Relaxed structures: R3m BaTiO3(11-20) on P63/mmc K3P(10-10)

5 cells of BaTiO3(11-20) on 2 of K3P(10-10), with [1-102] along [1-210]; the film is strained by −0.2% and −0.5% in the plane and +0.4% along its normal. The learned potential PET-MAD placed the film on the substrate, for up to three pairs of terminations. DFT then relaxed up to 6 Å on each side of the interface, with the rest of the substrate held and the rest of the film rigid, and the same atoms of each slab alone.

The interface (35 Ba, 60 K, 105 O, 20 P and 35 Ti atoms), relaxed in r2SCAN+rVV10:
255
Lattice="5.6418 0 0 0 19.934 0 0 0 60.48" pbc="T T F"
K 2.826 7.478 7.63
K 2.826 17.445 7.63
K 5.637 4.244 9.148
K 5.637 14.211 9.148
K 5.64 0.736 9.157
K 5.64 10.703 9.157
P 5.631 7.471 9.4
P 5.631 17.438 9.4
P 2.815 2.488 10.778
P 2.815 12.455 10.778
K 2.814 5.769 10.948
K 2.814 15.737 10.948
K 2.818 9.175 10.956
K 2.818 19.142 10.956
K 5.638 2.49 12.448
K 5.638 12.457 12.448
K 0 7.466 12.613
K 0 17.433 12.613
K 2.821 0.808 14.183
K 2.821 4.175 14.183
P 2.821 7.475 14.183
K 2.821 10.775 14.183
K 2.821 14.142 14.183
P 2.821 17.442 14.183
P 0 2.492 15.812
K 0 5.792 15.812
K 0 9.159 15.812
P 0 12.459 15.812
K 0 15.759 15.812
K 0 19.126 15.812
K 2.821 2.492 17.44
K 2.821 7.475 17.44
K 2.821 12.459 17.44
K 2.821 17.442 17.44
K 0 0.808 19.069
K 0 4.175 19.069
P 0 7.475 19.069
K 0 10.775 19.069
K 0 14.142 19.069
P 0 17.442 19.069
P 2.821 2.492 20.698
K 2.821 5.792 20.698
K 2.821 9.159 20.698
P 2.821 12.459 20.698
K 2.821 15.759 20.698
K 2.821 19.126 20.698
K 0 2.492 22.326
K 0 7.475 22.326
K 0 12.459 22.326
K 0 17.442 22.326
K 2.821 0.808 23.955
K 2.821 4.175 23.955
P 2.821 7.475 23.955
K 2.821 10.775 23.955
K 2.821 14.142 23.955
P 2.821 17.442 23.955
P 0 2.492 25.583
K 0 5.792 25.583
K 0 9.159 25.583
P 0 12.459 25.583
K 0 15.759 25.583
K 0 19.126 25.583
K 2.781 2.566 27.254
K 2.776 12.37 27.256
K 2.834 17.437 27.304
K 2.897 7.472 27.517
K 5.611 0.742 28.663
K 5.586 14.219 28.671
K 5.353 4.288 28.911
P 0.126 7.475 28.879
K 5.367 10.666 28.914
P 0.018 17.447 28.883
P 3.314 2.309 30.446
P 3.306 12.626 30.447
K 2.691 19.084 30.732
K 2.632 15.774 30.752
K 1.735 9.392 31.344
K 1.717 5.483 31.356
K 0.564 1.681 31.855
K 0.556 13.193 31.858
O 1.667 15.407 33.324
O 1.674 19.403 33.324
O 1.574 3.596 33.371
O 1.742 7.437 33.363
O 1.575 11.279 33.369
Ba 3.142 1.509 34.417
Ba 3.141 13.352 34.405
O 0.212 1.481 34.569
Ba 3.168 5.439 34.638
Ba 3.168 9.421 34.639
O 0.214 13.398 34.572
O 0.216 17.407 34.64
Ba 3.154 17.397 34.594
Ti 0.493 3.474 34.746
O 0.176 5.501 34.657
Ti 0.553 7.427 34.7
O 0.175 9.376 34.659
Ti 0.493 11.372 34.746
Ti 0.528 15.404 34.694
Ti 0.531 19.376 34.691
O 4.442 3.455 35.938
O 4.44 11.424 35.934
O 4.447 15.382 35.895
O 4.447 19.43 35.895
O 4.455 7.439 35.986
O 1.708 19.405 36.049
O 1.708 3.46 36.082
O 1.719 7.435 36.083
O 1.707 11.407 36.081
O 1.709 15.399 36.05
O 3.163 1.469 37.419
O 3.163 5.451 37.432
O 3.164 9.443 37.431
O 3.163 13.421 37.419
Ti 3.276 15.366 37.432
O 3.173 17.415 37.375
Ti 3.277 19.384 37.432
Ba 0.373 1.438 37.46
Ti 3.264 3.409 37.467
Ba 0.374 5.438 37.493
Ti 3.28 7.41 37.47
Ba 0.374 9.404 37.494
Ti 3.265 11.41 37.466
Ba 0.373 13.404 37.46
Ba 0.379 17.389 37.475
O 4.591 3.449 38.807
O 4.586 7.44 38.828
O 4.591 11.431 38.806
O 4.587 15.414 38.786
O 4.588 19.398 38.786
O 1.767 3.452 38.873
O 1.759 7.444 38.879
O 1.766 11.434 38.873
O 1.764 15.418 38.861
O 1.763 19.4 38.861
Ba 3.235 1.429 40.281
O 0.371 1.504 40.285
Ti 0.472 3.369 40.28
Ba 3.235 5.416 40.281
O 0.371 5.49 40.285
Ti 0.472 7.356 40.28
Ba 3.235 9.403 40.281
O 0.371 9.477 40.285
Ti 0.472 11.343 40.28
Ba 3.235 13.39 40.281
O 0.371 13.464 40.285
Ti 0.472 15.329 40.28
Ba 3.235 17.376 40.281
O 0.371 17.451 40.285
Ti 0.472 19.316 40.28
O 1.742 3.474 41.69
O 4.563 3.472 41.719
O 1.742 7.46 41.69
O 4.563 7.459 41.719
O 1.742 11.447 41.69
O 4.563 11.446 41.719
O 1.742 15.434 41.69
O 4.563 15.432 41.719
O 1.742 19.421 41.69
O 4.563 19.419 41.719
Ba 0.415 1.429 43.119
O 3.192 1.504 43.123
Ti 3.293 3.369 43.119
Ba 0.415 5.416 43.119
O 3.192 5.49 43.123
Ti 3.293 7.356 43.119
Ba 0.415 9.403 43.119
O 3.192 9.477 43.123
Ti 3.293 11.343 43.119
Ba 0.415 13.39 43.119
O 3.192 13.464 43.123
Ti 3.293 15.329 43.119
Ba 0.415 17.376 43.119
O 3.192 17.451 43.123
Ti 3.293 19.316 43.119
O 4.563 3.474 44.529
O 4.563 7.46 44.529
O 4.563 11.447 44.529
O 4.563 15.434 44.529
O 4.563 19.421 44.529
O 1.742 3.472 44.558
O 1.742 7.459 44.558
O 1.742 11.446 44.558
O 1.742 15.432 44.558
O 1.742 19.419 44.558
Ba 3.235 1.429 45.958
O 0.371 1.504 45.961
Ti 0.472 3.369 45.957
Ba 3.235 5.416 45.958
O 0.371 5.49 45.961
Ti 0.472 7.356 45.957
Ba 3.235 9.403 45.958
O 0.371 9.477 45.961
Ti 0.472 11.343 45.957
Ba 3.235 13.39 45.958
O 0.371 13.464 45.961
Ti 0.472 15.329 45.957
Ba 3.235 17.376 45.958
O 0.371 17.451 45.961
Ti 0.472 19.316 45.957
O 1.742 3.474 47.367
O 4.563 3.472 47.396
O 1.742 7.46 47.367
O 4.563 7.459 47.396
O 1.742 11.447 47.367
O 4.563 11.446 47.396
O 1.742 15.434 47.367
O 4.563 15.432 47.396
O 1.742 19.421 47.367
O 4.563 19.419 47.396
Ba 0.401 1.437 48.765
O 3.178 1.506 48.815
Ti 3.308 3.376 48.817
Ba 0.401 5.424 48.765
O 3.178 5.493 48.815
Ti 3.308 7.363 48.817
Ba 0.401 9.411 48.765
O 3.178 9.479 48.815
Ti 3.308 11.35 48.817
Ba 0.401 13.397 48.765
O 3.178 13.466 48.815
Ti 3.308 15.337 48.817
Ba 0.401 17.384 48.765
O 3.178 17.453 48.815
Ti 3.308 19.324 48.817
O 1.734 3.465 50.137
O 1.734 7.452 50.137
O 1.734 11.439 50.137
O 1.734 15.426 50.137
O 1.734 19.413 50.137
O 4.475 3.472 50.275
O 4.475 7.459 50.275
O 4.475 11.445 50.275
O 4.475 15.432 50.275
O 4.475 19.419 50.275
Ti 0.607 3.44 51.547
Ti 0.607 7.427 51.547
Ti 0.607 11.413 51.547
Ti 0.607 15.4 51.547
Ti 0.607 19.387 51.547
O 0.244 1.48 51.632
O 0.244 5.467 51.632
O 0.244 9.453 51.632
O 0.244 13.44 51.632
O 0.244 17.427 51.632
Ba 3.212 1.455 51.764
Ba 3.212 5.442 51.764
Ba 3.212 9.428 51.764
Ba 3.212 13.415 51.764
Ba 3.212 17.402 51.764
O 1.808 3.462 52.804
O 1.808 7.448 52.804
O 1.808 11.435 52.804
O 1.808 15.422 52.804
O 1.808 19.409 52.804

The strained slab of R3m BaTiO3(11-20) alone (35 Ba, 105 O and 35 Ti atoms), relaxed in r2SCAN+rVV10:
175
Lattice="5.6418 0 0 0 19.934 0 0 0 33.6" pbc="T T F"
O 1.838 3.444 7.128
O 1.837 7.431 7.128
O 1.838 11.418 7.128
O 1.838 15.405 7.128
O 1.838 19.391 7.127
Ba 3.223 1.442 8.175
Ba 3.223 5.429 8.175
Ba 3.223 9.416 8.175
Ba 3.223 13.402 8.175
Ba 3.223 17.389 8.175
O 0.263 1.457 8.297
O 0.263 5.444 8.297
O 0.263 9.431 8.297
O 0.263 13.417 8.297
O 0.263 17.404 8.297
Ti 0.624 3.435 8.369
Ti 0.624 7.421 8.369
Ti 0.624 11.408 8.369
Ti 0.624 15.395 8.369
Ti 0.624 19.382 8.369
O 4.486 3.453 9.642
O 4.486 7.439 9.642
O 4.487 11.426 9.642
O 4.487 15.413 9.642
O 4.487 19.4 9.642
O 1.741 3.452 9.791
O 1.741 7.439 9.791
O 1.741 11.425 9.791
O 1.741 15.412 9.791
O 1.742 19.399 9.791
Ba 0.412 1.428 11.148
O 3.188 1.486 11.106
Ti 3.324 3.371 11.107
Ba 0.412 5.415 11.148
O 3.188 5.473 11.106
Ti 3.324 7.358 11.107
Ba 0.412 9.402 11.148
O 3.188 9.46 11.106
Ti 3.324 11.345 11.107
Ba 0.412 13.389 11.148
O 3.188 13.446 11.106
Ti 3.324 15.331 11.107
Ba 0.412 17.376 11.148
O 3.188 17.433 11.106
Ti 3.324 19.318 11.107
O 4.599 3.456 12.496
O 4.599 7.442 12.496
O 4.599 11.429 12.496
O 4.599 15.416 12.496
O 4.599 19.403 12.496
O 1.765 3.456 12.581
O 1.765 7.443 12.581
O 1.765 11.43 12.581
O 1.765 15.417 12.581
O 1.765 19.404 12.581
Ba 3.249 1.421 13.96
O 0.385 1.496 13.963
Ti 0.486 3.361 13.959
Ba 3.249 5.408 13.96
O 0.385 5.483 13.963
Ti 0.486 7.348 13.959
Ba 3.249 9.395 13.96
O 0.385 9.469 13.963
Ti 0.486 11.335 13.959
Ba 3.249 13.382 13.96
O 0.385 13.456 13.963
Ti 0.486 15.322 13.959
O 0.385 17.443 13.963
Ba 3.249 17.369 13.96
Ti 0.486 19.309 13.959
O 1.756 3.466 15.369
O 4.577 3.464 15.398
O 1.756 7.453 15.369
O 4.577 7.451 15.398
O 1.756 11.44 15.369
O 4.577 11.438 15.398
O 1.756 15.426 15.369
O 4.577 15.425 15.398
O 1.756 19.413 15.369
O 4.577 19.412 15.398
Ba 0.429 1.421 16.798
O 3.206 1.496 16.802
Ti 3.307 3.361 16.797
Ba 0.429 5.408 16.798
O 3.206 5.483 16.802
Ti 3.307 7.348 16.797
Ba 0.429 9.395 16.798
O 3.206 9.469 16.802
Ti 3.307 11.335 16.797
Ba 0.429 13.382 16.798
O 3.206 13.456 16.802
Ti 3.307 15.322 16.797
Ba 0.429 17.369 16.798
O 3.206 17.443 16.802
Ti 3.307 19.309 16.797
O 1.756 3.464 18.236
O 4.577 3.466 18.207
O 1.756 7.451 18.236
O 4.577 7.453 18.207
O 1.756 11.438 18.236
O 4.577 11.44 18.207
O 1.756 15.425 18.236
O 4.577 15.426 18.207
O 1.756 19.412 18.236
O 4.577 19.413 18.207
Ba 3.249 1.421 19.636
O 0.385 1.496 19.64
Ti 0.486 3.361 19.636
Ba 3.249 5.408 19.636
O 0.385 5.483 19.64
Ti 0.486 7.348 19.636
Ba 3.249 9.395 19.636
O 0.385 9.469 19.64
Ti 0.486 11.335 19.636
Ba 3.249 13.382 19.636
O 0.385 13.456 19.64
Ti 0.486 15.322 19.636
O 0.385 17.443 19.64
Ba 3.249 17.369 19.636
Ti 0.486 19.309 19.636
O 1.756 3.466 21.046
O 1.756 7.453 21.046
O 1.756 11.44 21.046
O 1.756 15.426 21.046
O 1.756 19.413 21.046
O 4.577 3.464 21.075
O 4.577 7.451 21.075
O 4.577 11.438 21.075
O 4.577 15.425 21.075
O 4.577 19.412 21.075
Ba 0.414 1.429 22.444
Ba 0.414 5.416 22.444
Ba 0.414 9.403 22.444
Ba 0.414 13.39 22.444
Ba 0.414 17.376 22.444
O 3.192 1.498 22.494
Ti 3.321 3.369 22.495
O 3.192 5.485 22.494
Ti 3.321 7.356 22.495
O 3.192 9.472 22.494
Ti 3.321 11.342 22.495
O 3.192 13.459 22.494
Ti 3.321 15.329 22.495
O 3.192 17.445 22.494
Ti 3.321 19.316 22.495
O 1.747 3.458 23.815
O 1.747 7.445 23.815
O 1.747 11.431 23.815
O 1.747 15.418 23.815
O 1.747 19.405 23.815
O 4.489 3.464 23.953
O 4.489 7.451 23.953
O 4.489 11.438 23.953
O 4.489 15.425 23.953
O 4.489 19.411 23.953
Ti 0.621 3.432 25.226
Ti 0.621 7.419 25.226
Ti 0.621 11.406 25.226
Ti 0.621 15.393 25.226
Ti 0.621 19.379 25.226
O 0.258 1.472 25.311
O 0.258 5.459 25.311
O 0.258 9.446 25.311
O 0.258 13.432 25.311
O 0.258 17.419 25.311
Ba 3.226 1.447 25.443
Ba 3.226 5.434 25.443
Ba 3.226 9.421 25.443
Ba 3.226 13.408 25.443
Ba 3.226 17.394 25.443
O 1.822 3.454 26.483
O 1.822 7.441 26.483
O 1.822 11.428 26.483
O 1.822 15.414 26.483
O 1.822 19.401 26.483
